Relaxed structures from a DFT study of Se on O's site in In2O3 (Ia-3)

They can include metastable forms and reference structures, such as a clean host or a free molecule. Learned potentials proposed many of the starting structures, and made any amorphous part.

A periodic cell (In64O95Se), relaxed in r2SCAN:
160
Lattice="-10.1569 0 10.1569 -10.1569 0 -10.1569 0 -10.1569 -10.1569" pbc="T T T"
O -8.958 -9.052 -16.795
O -11.721 -8.97 -16.345
In -10.151 -7.64 -15.569
In -7.613 -9.811 -15.229
O -13.687 -8.949 -14.15
O -9.032 -8.587 -14.027
O -11.249 -6.629 -14.047
O -6.273 -9.04 -13.659
In -12.709 -7.558 -12.772
In -9.814 -10.152 -12.685
In -7.611 -7.619 -12.687
In -10.498 -5.058 -12.69
O -11.361 -8.939 -11.811
O -8.95 -6.18 -11.731
O -14.229 -8.438 -11.451
O -3.965 -8.597 -11.357
O -6.188 -6.646 -11.352
O -11.278 -3.495 -11.356
O -8.603 -8.966 -11.263
O -11.745 -6.246 -11.298
In -10.152 -7.571 -10.518
In -12.828 -9.47 -10.313
In -2.536 -9.823 -10.155
In -7.604 -5.408 -10.158
In -12.702 -4.722 -10.162
In -15.295 -7.566 -9.795
In -5.074 -7.629 -9.817
In -10.158 -2.537 -9.813
O -16.824 -8.96 -9.038
O -6.644 -8.961 -9.046
O -1.11 -8.6 -8.953
O -11.298 -8.462 -8.982
O -9.026 -6.63 -8.965
O -13.682 -6.251 -9.047
O -3.511 -6.309 -9.039
O -8.584 -3.873 -9.048
O -14.116 -3.5 -8.962
O -11.72 -1.201 -9.037
O -3.876 -9.056 -8.591
O -14.09 -8.954 -8.595
O -16.447 -6.183 -8.563
O -6.286 -6.21 -8.593
O -11.353 -3.963 -8.592
O -8.955 -1.114 -8.588
In -10.457 -10.131 -7.598
In -17.774 -7.637 -7.605
In -12.7 -7.583 -7.608
In -7.62 -7.617 -7.631
In -2.536 -7.634 -7.62
In -14.887 -5.065 -7.618
In -9.814 -5.075 -7.624
In -4.772 -5.12 -7.61
In -12.691 -2.537 -7.621
In -7.618 -2.538 -7.625
In -10.496 -0.009 -7.612
O -14.029 -1.117 -6.66
O -8.954 -9.032 -6.65
O -11.356 -6.174 -6.633
O -1.195 -6.226 -6.627
O -16.42 -3.965 -6.628
O -6.293 -3.965 -6.646
O -16.34 -8.595 -6.271
O -6.207 -8.586 -6.289
O -3.963 -6.67 -6.287
O -14.123 -6.636 -6.265
O -9.05 -3.507 -6.284
O -11.27 -1.573 -6.269
O -11.72 -8.961 -6.203
O -18.726 -6.297 -6.17
O -8.591 -6.282 -6.199
O -13.657 -3.879 -6.203
O -6.665 -1.193 -6.202
O -3.584 -3.942 -6.1
In -10.166 -7.606 -5.424
In -15.219 -2.546 -5.421
In -5.12 -2.518 -5.403
In -7.627 -9.814 -5.082
In -12.704 -5.409 -5.069
In -2.526 -5.45 -5.072
In -17.761 -4.738 -5.059
In -7.634 -4.735 -5.087
In -12.696 -0.348 -5.081
In -5.101 -7.609 -4.755
In -15.235 -7.613 -4.727
In -10.159 -2.542 -4.73
O -13.662 -8.956 -3.969
O -6.661 -6.272 -3.966
O -11.739 -3.867 -3.963
O -1.567 -3.882 -3.968
O -8.591 -1.193 -3.969
O -9.058 -8.587 -3.89
O -11.286 -6.655 -3.884
O -16.797 -6.274 -3.948
O -16.339 -3.507 -3.867
O -6.203 -3.513 -3.883
O -14.104 -1.577 -3.912
O -3.971 -1.571 -3.869
O -6.303 -9.025 -3.531
O -14.037 -6.186 -3.494
O -3.903 -6.169 -3.542
O -19.104 -3.958 -3.492
O -8.961 -3.969 -3.518
O -11.347 -1.109 -3.49
In -7.642 -7.613 -2.551
In -10.51 -5.104 -2.566
In -7.596 -2.531 -2.567
In -14.944 -0.003 -2.608
In -12.701 -7.626 -2.533
In -15.562 -5.064 -2.52
In -5.436 -5.072 -2.542
In -17.767 -2.537 -2.525
In -12.684 -2.513 -2.514
In -2.543 -2.539 -2.543
In -4.726 0 -2.536
O -11.358 -9.051 -1.566
O -8.975 -6.198 -1.57
O -3.892 -3.963 -1.578
O -16.467 -1.102 -1.574
O -6.262 -1.112 -1.569
O -14.008 -3.935 -1.541
O -6.227 -6.635 -1.207
O -11.226 -3.586 -1.224
O -19.209 -1.571 -1.196
O -8.983 -1.587 -1.223
O -13.754 -1.101 -1.223
O -8.592 -8.956 -1.124
O -11.74 -6.304 -1.111
O -16.776 -3.87 -1.101
O -6.663 -3.878 -1.116
O -3.501 -1.204 -1.111
In -10.166 -7.626 -0.34
In -15.201 -2.511 -0.327
In -5.078 -2.539 -0.345
In -7.611 -5.456 -0.011
In -12.685 -4.759 0.024
In -17.78 -0.341 -0.003
In -7.602 -0.348 0.008
In -9.937 -2.747 0.252
Se -11.883 -1.287 0.865
O -9.033 -6.675 1.201
O -8.494 -3.946 1.171
O -14.149 -3.581 1.241
O -16.337 -1.561 1.198
O -6.169 -1.575 1.207
O -11.32 -4.082 1.598
O -8.899 -1.147 1.586
In -15.561 -0.005 2.536
In -5.414 -0.002 2.539
In -9.783 -5.129 2.579
In -7.588 -2.532 2.578
In -12.712 -2.732 2.723
O -14.052 -1.144 3.542
O -9.025 -3.525 3.898
O -11.271 -1.6 3.919
O -6.628 -1.191 3.987
In -12.695 -0.347 5.08
In -10.141 -2.542 5.443
O -8.583 -1.194 6.199
O -11.359 -1.113 6.658
In -9.818 -0.003 7.621
